Relaxed structures from a DFT study of these cases:
- a Si dangling bond (backed by three Si) with added H near the interface of HfO2/SiO2 on Si(001) (model 2)
- a Si dangling bond (backed by three Si) near the interface of HfO2/SiO2 on Si(001) (model 2)

They can include metastable forms and reference structures, such as a clean host or a free molecule. Learned potentials proposed many of the starting structures, and made any amorphous part.

A periodic cell (H5Hf33O130Si122, net moment 1 μB), relaxed in r2SCAN:
290
Lattice="10.8885 0 0 0 10.8885 0 -0.2638 -0.329 39.0348" pbc="T T T"
O 7.954 8.031 0.161
O 2.755 8.081 0.225
O 2.672 2.605 0.317
Si 9.036 9.209 0.531
Si 7.362 1.656 0.612
Si 1.663 6.908 0.565
Si 6.851 6.915 0.637
Si 1.586 1.45 0.709
Si 8.985 3.464 0.688
Si 3.867 9.201 0.694
Si 3.751 3.738 0.777
Si 10.789 8.046 1.701
Si 5.472 2.551 1.828
Si 10.783 2.559 1.93
Si 8.041 5.276 1.858
Si 2.704 10.75 1.988
Si 8.103 10.787 2.017
Si 2.624 5.334 2.051
Si 5.377 8.049 2.054
Si 9.469 6.664 3.17
Si 1.255 9.361 3.209
Si 4.105 1.226 3.286
Si 1.211 3.964 3.326
Si 6.702 3.971 3.271
Si 9.53 1.177 3.361
Si 4.029 6.652 3.385
Si 6.706 9.457 3.369
Si 2.673 2.593 4.613
Si 8.11 2.617 4.601
Si 2.609 8.031 4.643
Si 8.114 8.025 4.603
Si 5.372 5.274 4.71
Si 10.763 5.34 4.658
Si -0.002 10.705 4.667
Si 5.356 10.77 4.741
Si 1.339 1.212 6.004
Si 6.739 1.308 5.98
Si 9.432 3.954 6.023
Si 1.263 6.669 6.022
Si 6.756 6.663 6.007
Si 3.964 9.383 6.04
Si 9.508 9.354 5.98
Si 3.991 3.928 6.054
Si 8.291 0.064 7.16
Si -0.04 2.59 7.347
Si 5.381 2.585 7.413
Si 2.607 5.293 7.389
Si 8.074 5.299 7.396
Si 5.291 7.94 7.354
Si 10.805 8.007 7.41
Si 2.632 10.74 7.415
H 7.363 10.037 8.075
Si 4.019 1.201 8.744
Si 9.502 1.266 8.744
Si 1.272 3.932 8.754
Si 6.724 3.956 8.787
Si 3.958 6.629 8.774
Si 9.436 6.642 8.758
Si 1.262 9.37 8.775
Si 6.414 9.047 9.051
Si 2.655 2.567 10.083
Si 8.121 2.6 10.123
Si 5.34 5.293 10.146
Si 10.77 5.265 10.115
Si 10.745 10.694 10.107
Si 8.078 7.925 10.188
Si 2.62 8.019 10.155
Si 5.29 10.718 10.167
Si 1.252 1.188 11.373
Si 6.757 1.179 11.402
Si 4.003 3.899 11.494
Si 1.211 6.633 11.47
Si 9.387 9.345 11.528
Si 9.456 3.948 11.575
Si 6.713 6.607 11.551
Si 3.968 9.381 11.556
Si 0.007 2.523 12.813
Si 5.426 2.494 12.781
Si 2.589 5.277 12.798
Si 2.534 10.777 12.807
Si 10.722 7.947 12.886
Si 5.403 8.04 12.884
Si 8.02 10.745 12.858
Si 8.03 5.263 12.975
Si 9.481 1.19 14.129
Si 3.941 1.257 14.111
Si 3.987 6.631 14.111
Si 1.224 9.361 14.141
Si 1.35 3.857 14.241
Si 6.701 3.793 14.284
Si 6.643 9.487 14.339
Si 9.324 6.691 14.39
Si 4.936 4.904 15.343
Si 3.368 3.125 15.447
Si 10.52 4.927 15.406
Si 2.791 8.171 15.391
Si 10.619 10.545 15.475
Si 8.362 2.652 15.567
Si 4.854 10.549 15.562
Si 8.252 8.468 15.72
O 9.405 3.855 15.939
O 3.854 9.299 15.929
O 9.487 9.49 16.054
H 0.378 0.3 16.651
O 0.442 5.322 16.744
O 2.081 7.458 16.669
H 5.231 5.254 16.762
O 5.036 0.408 17.011
O 8.047 1.867 16.962
O 3.774 2.719 17.017
O 7.529 8.316 17.203
Si 1.177 6.469 17.551
Si 4.633 1.693 17.93
O 0.004 7.348 18.226
Si 7.59 1.453 18.464
O 7.536 10.705 18.538
O 6.072 2.076 18.618
O 2.124 5.635 18.575
Si 7.562 9.093 18.635
O 3.867 7.462 19.118
O 3.578 1.5 19.177
O 8.892 8.616 19.436
O 4.192 9.983 19.447
O 6.326 8.511 19.543
O 8.634 2.028 19.569
Si 10.336 7.902 19.625
Si 3.062 6.2 19.745
Si 4.754 8.552 19.919
Si 3.632 0.344 20.274
O 4.179 5.186 20.279
O 0.573 8.777 20.318
O 10.456 3.814 20.588
O 9.953 6.599 20.585
Si 9.639 2.405 20.823
O 6.788 5.8 20.8
O 2.218 -0.116 20.974
O 10.725 1.16 21.01
O 2.013 6.576 20.954
Si 5.417 5.124 21.317
O 4.564 0.71 21.529
O 4.257 8.379 21.473
O 5.564 3.572 21.701
Hf 8.261 6.712 21.734
O 6.974 10.482 21.731
Hf 0.249 5.252 21.842
Hf 1.943 8.524 21.76
Si 1.006 0.557 21.942
O 8.771 2.457 22.203
O 9.113 8.653 22.24
Si 5.693 0.239 22.541
O 6.831 7.978 22.67
Si 7.716 9.378 22.676
O 0.662 10.033 22.717
O 9.204 5.451 22.846
O 5.081 5.775 22.826
O 1.661 1.597 22.943
O 0.565 7.38 23.006
O 0.007 3.723 23.08
O 2.046 5.04 23.154
O 6.101 1.508 23.478
Hf 5.411 3.53 23.64
Hf 4.923 7.733 23.648
O 2.919 8.219 23.567
O 5.403 10.005 23.712
Hf 9.126 3.345 23.938
Hf 1.633 3.208 24.141
Hf 10.362 8.889 24.066
O 8.168 10.091 24.059
O 3.689 2.784 24.326
O 7.205 4.002 24.29
Hf 1.955 6.581 24.498
O 8.944 7.748 25.009
Hf 6.705 0.381 25.238
O -0.114 2.429 25.227
O 3.819 6.545 25.193
O 8.276 1.871 25.282
O 6.15 7.509 25.309
O 0.642 5.242 25.368
O 0.093 10.279 25.441
O 0.655 7.849 25.65
O 5.218 4.344 25.874
O 9.102 4.492 25.938
Hf 9.965 6.354 26.142
O 5.843 1.93 26.166
O 2.064 3.367 26.159
Hf 9.816 0.847 26.297
Hf 3.92 2.685 26.435
Hf 7.179 3.592 26.407
Hf 7.481 8.552 26.494
O 5.73 10.014 26.458
O 8.229 10.475 26.547
Hf 5.167 6.261 26.764
Hf 0.237 3.725 27.038
O 3.312 0.889 27.198
Hf 1.227 9.462 27.174
O 3.102 8.725 27.292
O 6.854 5.229 27.537
O 8.948 7.542 27.513
O 9.733 2.342 27.692
O 0.058 0.063 27.901
O -0.152 5.572 27.883
O 6.23 7.754 27.877
Hf 4.52 10.07 28.148
O 3.817 6.109 28.244
O 7.252 2.792 28.313
O 3.86 3.383 28.342
O 1.121 2.701 28.528
O 0.754 8.068 28.514
O 6.465 10.069 29.105
Hf 2.834 1.722 29.155
Hf 2.729 7.616 29.245
O 2.363 10.228 29.186
Hf 9.927 7.131 29.312
O 4.643 0.831 29.376
Hf 10.484 1.384 29.452
Hf 7.17 4.486 29.531
O 8.609 0.722 29.616
Hf 6.614 1.261 29.564
O 4.418 8.57 29.674
O 8.88 5.438 29.75
Hf 6.369 8.079 29.933
Hf 4.106 4.664 30.003
O 5.901 5.987 29.999
O 8.512 8.38 30.111
O 5.67 3.163 30.269
O 1.427 1.242 30.52
O 2.692 5.958 30.508
O 2.906 3.17 30.823
O 10.491 10.418 30.791
O 10.464 2.849 31.043
O -0.161 6.449 31.015
O 1.865 8.21 31.053
Hf 1.624 10.179 31.18
Hf 8.512 10.283 31.233
O 7.849 3.809 31.381
O 7.03 1.098 31.501
Hf 9.697 4.722 31.576
O 6.747 9.212 31.682
Hf 1.362 2.708 32.026
O 3.375 10.414 32.045
O 4.932 4.694 32.145
Hf 1.562 6.526 32.244
Hf 6.158 2.85 32.324
O 0.808 4.583 32.482
O 5.42 7.384 32.547
O 1.11 0.716 32.912
O 4.736 1.583 32.926
Si 4.758 5.987 33.138
Si 6.178 8.714 33.127
O 8.855 10.334 33.206
Si 4.19 0.122 33.295
O 9.009 5.406 33.281
O 3.199 6.263 33.349
O 0.592 7.622 33.576
O 5.263 9.878 33.77
O 6.607 3.335 34.177
O 7.405 8.42 34.153
Si 1.659 0.912 34.422
O 1.59 2.613 34.367
O 5.63 5.771 34.471
O 3.143 0.332 34.559
Si 8.55 9.533 34.579
Si 9.256 5.165 34.846
O 10.2 3.828 34.987
Si 0.051 7.662 35.081
Si 6.423 4.556 35.193
O 9.916 8.914 35.215
Si 0.813 3.58 35.508
O 10.061 6.376 35.519
O 0.741 0.404 35.636
O 1.649 4.917 35.729
O 7.894 5.006 35.692
O 7.901 10.405 35.802
O 1.35 7.565 36.088
O 5.505 4.267 36.492
Si 1.949 6.185 36.716
O 0.746 2.683 36.851
O 3.567 6.202 36.894
Si 0.226 1.149 36.99
O 9.513 1.117 37.077
Si 8.349 0.002 37.273
Si 4.701 5.212 37.522
O 7.118 0.694 38.096
O 1.173 5.89 38.127
O 9.007 9.678 38.153
O 0.848 0.473 38.312
H 9.098 3.52 38.337
O 5.773 6.1 38.347
O 3.945 4.158 38.461
H 4.241 9.444 38.515

A periodic cell (H5Hf33O130Si122, charge -1), relaxed in r2SCAN:
290
Lattice="10.8885 0 0 0 10.8885 0 -0.2638 -0.329 39.0348" pbc="T T T"
O 7.955 7.993 0.169
O 2.752 8.062 0.229
O 2.666 2.575 0.328
Si 9.028 9.18 0.547
Si 7.355 1.634 0.633
Si 1.656 6.895 0.588
Si 1.576 1.425 0.732
Si 8.975 3.443 0.715
Si 6.847 6.887 0.669
Si 3.849 9.187 0.73
Si 3.745 3.712 0.787
Si 10.782 8.029 1.724
Si 5.463 2.529 1.847
Si 8.032 5.245 1.902
Si 10.773 2.533 1.951
Si 2.673 10.726 2.028
Si 8.1 10.763 2.029
Si 2.624 5.313 2.059
Si 5.375 8.035 2.072
Si 9.467 6.647 3.191
Si 4.091 1.206 3.302
Si 1.21 3.942 3.334
Si 6.697 3.923 3.317
Si 1.223 9.34 3.259
Si 9.52 1.153 3.386
Si 4.027 6.632 3.397
Si 6.709 9.439 3.389
Si 2.664 2.576 4.632
Si 8.127 8.016 4.627
Si 8.093 2.555 4.659
Si 5.37 5.257 4.728
Si 10.768 5.321 4.663
Si 2.606 8.005 4.66
Si 10.842 10.678 4.723
Si 5.356 10.761 4.746
Si 1.327 1.194 6.022
Si 9.43 3.943 6.02
Si 1.261 6.646 6.035
Si 6.757 6.654 6.019
Si 3.977 9.365 6.034
Si 6.743 1.217 6.065
Si 3.991 3.914 6.068
Si 9.456 9.346 6.07
Si 10.83 2.587 7.347
Si 5.383 2.574 7.419
Si 2.629 5.295 7.4
Si 8.088 5.295 7.405
Si 5.363 8 7.378
Si 10.821 8 7.426
Si 2.666 10.73 7.409
Si 8.098 10.731 7.418
Si 9.436 1.282 8.716
Si 4.019 1.204 8.758
Si 1.285 3.919 8.754
Si 6.726 3.958 8.789
Si 4.007 6.642 8.77
Si 9.45 6.642 8.772
Si 1.343 9.333 8.755
Si 6.726 9.35 8.752
H 9.623 9.567 8.914
Si 10.575 10.51 9.913
Si 2.618 2.523 10.104
Si 8.132 2.624 10.127
Si 5.339 5.28 10.145
Si 10.785 5.259 10.112
Si 8.078 7.987 10.131
Si 5.361 10.705 10.095
Si 2.672 8.008 10.153
Si 1.157 1.085 11.28
Si 6.77 1.179 11.389
Si 3.989 3.879 11.474
Si 1.23 6.634 11.458
Si 6.724 6.637 11.5
Si 4.022 9.389 11.523
Si 9.48 3.95 11.576
Si 9.374 9.312 11.57
Si 2.551 -0.098 12.736
Si 0.034 2.491 12.777
Si 5.432 2.491 12.761
Si 2.595 5.269 12.788
Si 8.045 5.296 12.936
Si 10.742 7.939 12.892
Si 5.421 8.039 12.878
Si 8.031 10.746 12.862
Si 3.949 1.244 14.09
Si 9.498 1.192 14.12
Si 3.999 6.626 14.095
Si 1.265 9.368 14.107
Si 1.351 3.842 14.224
Si 6.718 3.808 14.244
Si 6.658 9.489 14.336
Si 9.343 6.681 14.382
Si 4.948 4.894 15.321
Si 3.374 3.117 15.421
Si 10.526 4.913 15.397
Si 2.811 8.173 15.37
Si 10.647 10.542 15.447
Si 8.372 2.655 15.542
Si 4.862 10.541 15.55
Si 8.28 8.468 15.701
O 3.87 9.291 15.945
O 9.414 3.848 15.952
O 9.524 9.481 16.048
H 0.405 0.289 16.632
H 5.242 5.237 16.745
O 0.431 5.327 16.747
O 2.103 7.454 16.658
O 8.034 1.878 16.949
O 5.047 0.4 17.011
O 3.777 2.715 17.006
O 7.562 8.32 17.202
Si 1.183 6.478 17.524
Si 4.637 1.692 17.909
O 0.023 7.379 18.208
Si 7.592 1.46 18.444
O 7.562 10.711 18.547
O 6.071 2.07 18.623
O 2.108 5.646 18.579
Si 7.576 9.098 18.622
O 3.886 7.451 19.123
O 3.583 1.501 19.168
O 4.181 9.973 19.45
O 6.336 8.525 19.54
O 8.885 8.598 19.462
O 8.634 2.04 19.561
Si 10.352 7.912 19.605
Si 3.059 6.199 19.738
Si 4.765 8.551 19.914
Si 3.638 0.349 20.262
O 4.161 5.172 20.286
O 0.575 8.79 20.322
O 10.472 3.806 20.596
O 9.981 6.601 20.563
Si 9.641 2.399 20.808
O 6.773 5.812 20.778
O 2.227 -0.109 20.979
O 10.724 1.151 20.997
O 2.021 6.588 20.957
Si 5.413 5.124 21.303
O 4.571 0.712 21.521
O 4.272 8.378 21.474
O 5.577 3.575 21.696
Hf 8.263 6.737 21.673
Hf 1.953 8.533 21.749
O 6.987 10.496 21.739
Hf 0.247 5.264 21.825
Si 1.008 0.562 21.933
O 8.786 2.451 22.2
O 9.121 8.666 22.249
Si 5.697 0.249 22.537
O 6.836 7.982 22.655
Si 7.718 9.383 22.68
O 0.671 10.042 22.72
O 9.181 5.473 22.799
O 5.083 5.771 22.82
O 1.644 1.619 22.931
O 0.57 7.386 23.006
O -0.005 3.768 23.105
O 2.053 5.045 23.152
O 6.095 1.518 23.48
Hf 5.406 3.548 23.632
Hf 4.927 7.738 23.632
O 2.925 8.224 23.562
O 5.404 10.013 23.707
Hf 9.115 3.347 23.929
Hf 1.627 3.219 24.139
Hf 10.37 8.889 24.058
O 8.155 10.084 24.075
O 3.688 2.796 24.324
O 7.201 4.008 24.29
Hf 1.962 6.585 24.49
O 8.953 7.751 25.01
Hf 6.697 0.386 25.237
O -0.118 2.432 25.223
O 3.826 6.549 25.187
O 8.273 1.875 25.279
O 6.155 7.516 25.299
O 0.658 5.249 25.379
O 0.09 10.282 25.44
O 0.663 7.855 25.65
O 5.218 4.35 25.877
O 9.105 4.501 25.932
Hf 9.974 6.359 26.143
O 5.842 1.934 26.176
O 2.06 3.358 26.159
Hf 9.814 0.85 26.295
Hf 3.92 2.692 26.433
Hf 7.179 3.596 26.405
Hf 7.489 8.558 26.481
O 5.726 10.018 26.455
O 8.225 10.485 26.554
Hf 5.172 6.27 26.758
Hf 0.236 3.727 27.037
O 3.314 0.895 27.198
Hf 1.225 9.464 27.169
O 3.102 8.734 27.288
O 6.858 5.234 27.534
O 8.954 7.55 27.51
O 9.734 2.345 27.691
O 0.059 0.067 27.899
O -0.154 5.572 27.887
O 6.241 7.76 27.869
Hf 4.519 10.08 28.146
O 3.821 6.119 28.238
O 7.256 2.798 28.312
O 3.856 3.391 28.34
O 1.12 2.706 28.53
O 0.755 8.071 28.512
O 6.463 10.077 29.101
Hf 2.835 1.729 29.156
Hf 2.731 7.623 29.243
O 2.366 10.234 29.188
Hf 9.927 7.137 29.312
O 4.645 0.84 29.375
Hf 10.486 1.386 29.454
Hf 7.17 4.492 29.528
O 8.611 0.726 29.617
Hf 6.617 1.267 29.563
O 4.422 8.576 29.668
O 8.878 5.447 29.752
Hf 6.374 8.088 29.926
Hf 4.107 4.67 30.002
O 5.903 5.995 29.994
O 8.515 8.388 30.108
O 5.671 3.169 30.264
O 1.43 1.247 30.522
O 2.691 5.963 30.5
O 2.907 3.176 30.824
O 10.493 10.425 30.791
O 10.465 2.848 31.048
O -0.16 6.454 31.014
O 1.867 8.215 31.051
Hf 1.627 10.185 31.185
Hf 8.514 10.292 31.242
O 7.852 3.81 31.375
O 7.034 1.102 31.5
Hf 9.7 4.726 31.576
O 6.75 9.216 31.678
Hf 1.364 2.71 32.033
O 3.381 10.414 32.043
O 4.937 4.701 32.139
Hf 1.563 6.531 32.245
Hf 6.159 2.858 32.325
O 0.812 4.587 32.476
O 5.423 7.39 32.541
O 1.117 0.715 32.914
O 4.738 1.587 32.916
Si 4.764 5.992 33.136
Si 6.184 8.718 33.124
O 8.854 10.337 33.211
Si 4.194 0.126 33.293
O 9.01 5.402 33.278
O 3.204 6.266 33.34
O 0.599 7.62 33.579
O 5.27 9.884 33.764
O 7.412 8.418 34.145
O 6.602 3.342 34.172
Si 1.661 0.914 34.429
O 1.587 2.614 34.367
O 5.637 5.776 34.466
O 3.149 0.339 34.555
Si 8.553 9.533 34.589
Si 9.256 5.162 34.847
O 10.2 3.826 34.982
Si 0.058 7.659 35.088
Si 6.418 4.559 35.2
O 9.925 8.914 35.208
Si 0.809 3.576 35.52
O 10.058 6.376 35.512
O 0.75 0.399 35.639
O 1.642 4.914 35.738
O 7.893 5.005 35.688
O 7.898 10.392 35.809
O 1.355 7.555 36.09
O 5.496 4.265 36.486
Si 1.948 6.176 36.74
O 0.737 2.67 36.852
O 3.566 6.184 36.907
Si 0.226 1.132 37.004
O 9.514 1.089 37.072
Si 8.345 -0.02 37.292
Si 4.694 5.188 37.545
O 7.116 0.681 38.103
O 1.16 5.884 38.137
O 8.995 9.646 38.155
O 0.85 0.456 38.317
H 9.082 3.496 38.36
O 3.929 4.113 38.448
O 5.77 6.06 38.373
H 4.215 9.452 38.556

A periodic cell (H5Hf33O130Si122, net moment 1 μB), relaxed in r2SCAN:
290
Lattice="10.8885 0 0 0 10.8885 0 -0.2638 -0.329 39.0348" pbc="T T T"
O 7.956 7.994 0.18
O 2.751 8.07 0.241
O 2.667 2.58 0.335
Si 9.028 9.184 0.542
Si 7.356 1.635 0.623
Si 1.658 6.897 0.577
Si 1.575 1.428 0.72
Si 8.974 3.447 0.706
Si 6.843 6.889 0.661
Si 3.851 9.195 0.724
Si 3.747 3.718 0.781
Si 10.782 8.03 1.717
Si 5.465 2.532 1.839
Si 10.772 2.538 1.941
Si 8.03 5.247 1.895
Si 2.673 10.733 2.021
Si 8.098 10.767 2.027
Si 2.622 5.318 2.054
Si 5.375 8.04 2.068
Si 9.465 6.651 3.186
Si 1.223 9.344 3.249
Si 4.091 1.212 3.295
Si 1.208 3.946 3.325
Si 6.696 3.927 3.309
Si 9.521 1.158 3.378
Si 4.027 6.636 3.388
Si 6.707 9.442 3.387
Si 2.664 2.583 4.621
Si 8.096 2.563 4.649
Si 2.607 8.013 4.649
Si 8.123 8.018 4.625
Si 5.369 5.262 4.718
Si 10.764 5.319 4.658
Si 10.845 10.684 4.714
Si 5.349 10.763 4.743
Si 1.327 1.201 6.009
Si 6.737 1.231 6.048
Si 9.426 3.943 6.024
Si 1.268 6.645 6.016
Si 6.753 6.656 6.011
Si 3.971 9.365 6.036
Si 3.99 3.919 6.057
Si 9.459 9.354 6.062
Si 10.834 2.581 7.345
Si 5.383 2.583 7.41
Si 2.631 5.302 7.39
Si 8.085 5.305 7.4
Si 5.364 8.003 7.373
Si 10.834 7.993 7.409
Si 2.657 10.745 7.405
Si 8.085 10.75 7.398
Si 4.029 1.204 8.747
Si 9.432 1.277 8.723
Si 1.277 3.933 8.742
Si 6.727 9.358 8.746
Si 6.726 3.964 8.781
Si 4.003 6.651 8.763
Si 9.45 6.651 8.767
Si 1.336 9.338 8.757
H 9.846 9.697 8.966
Si 10.662 10.613 10.033
Si 2.651 2.563 10.072
Si 8.122 2.628 10.129
Si 5.343 5.293 10.14
Si 10.784 5.269 10.111
Si 8.072 7.992 10.133
Si 5.366 10.711 10.095
Si 2.666 8.008 10.159
Si 1.246 1.17 11.334
Si 6.765 1.187 11.393
Si 4.002 3.9 11.485
Si 1.228 6.635 11.462
Si 6.719 6.642 11.509
Si 4.03 9.385 11.517
Si 9.468 3.964 11.567
Si 9.373 9.326 11.569
Si 0.004 2.51 12.789
Si 5.435 2.502 12.767
Si 2.594 5.276 12.793
Si 2.572 10.772 12.753
Si 8.042 5.304 12.943
Si 10.741 7.942 12.889
Si 5.416 8.041 12.889
Si 8.02 10.756 12.866
Si 9.486 1.195 14.13
Si 3.954 1.255 14.093
Si 3.989 6.631 14.11
Si 1.257 9.37 14.11
Si 1.354 3.843 14.219
Si 6.716 3.818 14.254
Si 6.656 9.492 14.342
Si 9.34 6.693 14.386
Si 4.943 4.9 15.332
Si 3.372 3.12 15.433
Si 10.532 4.922 15.391
Si 2.798 8.179 15.389
Si 10.647 10.551 15.454
Si 8.369 2.667 15.558
Si 4.863 10.549 15.556
Si 8.277 8.474 15.714
O 9.414 3.864 15.941
O 3.865 9.301 15.929
O 9.527 9.483 16.036
H 0.41 0.3 16.631
O 0.483 5.325 16.709
O 2.071 7.493 16.673
H 5.242 5.247 16.752
O 8.035 1.884 16.95
O 5.041 0.415 17.002
O 3.773 2.718 17.006
O 7.554 8.328 17.196
Si 1.183 6.476 17.54
Si 4.633 1.697 17.923
O -0.011 7.323 18.219
Si 7.591 1.463 18.455
O 7.545 10.715 18.528
O 6.07 2.081 18.614
O 2.133 5.645 18.563
Si 7.573 9.102 18.63
O 3.876 7.465 19.113
O 3.578 1.502 19.169
O 8.9 8.625 19.434
O 4.198 9.988 19.441
O 6.332 8.519 19.53
O 8.636 2.038 19.559
Si 10.338 7.897 19.618
Si 3.069 6.204 19.739
Si 4.761 8.557 19.913
Si 3.634 0.346 20.268
O 4.184 5.187 20.272
O 0.584 8.769 20.301
O 10.46 3.816 20.583
O 9.952 6.6 20.584
Si 9.64 2.408 20.816
O 6.791 5.802 20.798
O 2.02 6.574 20.948
O 2.219 -0.115 20.965
O 10.725 1.161 21.003
Si 5.419 5.126 21.313
O 4.564 0.712 21.525
O 4.264 8.384 21.467
O 5.564 3.574 21.698
Hf 8.263 6.712 21.736
O 6.974 10.482 21.726
Hf 0.251 5.253 21.84
Hf 1.946 8.523 21.753
Si 1.006 0.556 21.934
O 8.772 2.459 22.196
O 9.115 8.654 22.237
Si 5.693 0.24 22.537
O 6.833 7.979 22.668
Si 7.718 9.38 22.672
O 0.663 10.031 22.706
O 9.206 5.45 22.847
O 5.082 5.777 22.822
O 1.659 1.596 22.938
O 0.567 7.379 23
O 0.008 3.722 23.076
O 2.048 5.038 23.15
O 6.102 1.509 23.473
Hf 5.411 3.528 23.637
Hf 4.925 7.734 23.645
O 2.921 8.216 23.56
O 5.404 10.007 23.709
Hf 9.126 3.344 23.935
Hf 1.633 3.206 24.138
Hf 10.364 8.889 24.062
O 8.17 10.095 24.054
O 3.689 2.782 24.323
O 7.206 4.001 24.287
Hf 1.957 6.58 24.494
O 8.946 7.749 25.005
Hf 6.704 0.38 25.235
O -0.114 2.427 25.222
O 3.82 6.545 25.191
O 8.276 1.869 25.278
O 6.152 7.508 25.306
O 0.644 5.241 25.364
O 0.094 10.278 25.436
O 0.656 7.848 25.646
O 5.218 4.343 25.872
O 9.102 4.491 25.934
Hf 9.967 6.352 26.139
O 5.842 1.929 26.162
O 2.064 3.364 26.156
Hf 9.816 0.845 26.294
Hf 3.92 2.683 26.434
Hf 7.179 3.59 26.405
Hf 7.481 8.55 26.493
O 5.73 10.013 26.456
O 8.229 10.473 26.543
Hf 5.167 6.259 26.762
Hf 0.237 3.722 27.036
O 3.312 0.887 27.196
Hf 1.227 9.459 27.172
O 3.102 8.723 27.29
O 6.854 5.226 27.535
O 8.949 7.54 27.51
O 9.733 2.339 27.689
O 0.056 0.06 27.898
O -0.152 5.569 27.88
O 6.23 7.752 27.875
Hf 4.52 10.068 28.147
O 3.817 6.106 28.242
O 7.25 2.789 28.31
O 3.859 3.38 28.341
O 1.121 2.697 28.526
O 0.753 8.065 28.512
O 6.464 10.066 29.103
Hf 2.834 1.719 29.154
Hf 2.729 7.612 29.244
O 2.363 10.227 29.184
Hf 9.926 7.128 29.311
O 4.643 0.829 29.373
Hf 10.483 1.38 29.451
Hf 7.169 4.483 29.529
O 8.609 0.718 29.615
Hf 6.614 1.258 29.563
O 8.879 5.435 29.748
O 4.417 8.567 29.672
Hf 6.368 8.076 29.932
Hf 4.105 4.66 30.003
O 5.901 5.984 29.998
O 8.511 8.377 30.109
O 5.669 3.159 30.268
O 1.426 1.239 30.519
O 2.691 5.955 30.505
O 2.905 3.167 30.823
O 10.49 10.416 30.791
O 10.463 2.846 31.042
O -0.163 6.446 31.014
O 1.864 8.207 31.051
Hf 1.624 10.177 31.18
Hf 8.512 10.281 31.236
O 7.849 3.806 31.379
O 7.032 1.094 31.5
Hf 9.696 4.719 31.576
O 6.747 9.207 31.682
Hf 1.361 2.704 32.027
O 3.375 10.41 32.045
O 4.932 4.691 32.144
Hf 1.56 6.523 32.243
Hf 6.157 2.847 32.325
O 0.808 4.579 32.481
O 5.419 7.38 32.546
O 1.109 0.712 32.913
O 4.736 1.579 32.925
Si 4.757 5.983 33.138
Si 6.178 8.71 33.126
O 8.853 10.329 33.209
Si 4.189 0.118 33.294
O 9.009 5.397 33.282
O 3.198 6.257 33.347
O 0.593 7.615 33.579
O 5.263 9.874 33.769
O 6.604 3.333 34.176
O 7.405 8.412 34.152
Si 1.657 0.906 34.425
O 1.586 2.606 34.373
O 5.626 5.766 34.473
O 3.142 0.328 34.559
Si 8.55 9.525 34.582
Si 9.254 5.158 34.849
O 10.196 3.82 34.993
Si 0.052 7.654 35.084
Si 6.419 4.553 35.195
O 9.917 8.906 35.215
Si 0.808 3.57 35.517
O 10.06 6.368 35.519
O 0.741 0.394 35.639
O 1.645 4.905 35.742
O 7.891 5.003 35.692
O 7.899 10.392 35.808
O 1.349 7.554 36.092
O 5.503 4.261 36.493
Si 1.945 6.175 36.727
O 0.738 2.669 36.857
O 3.563 6.188 36.909
Si 0.224 1.133 36.996
O 9.513 1.093 37.089
Si 8.345 -0.019 37.283
Si 4.694 5.192 37.533
O 7.114 0.677 38.105
O 1.164 5.886 38.136
O 8.993 9.651 38.16
O 0.849 0.456 38.317
H 9.086 3.508 38.356
O 5.763 6.068 38.374
O 3.933 4.125 38.455
H 4.218 9.461 38.552
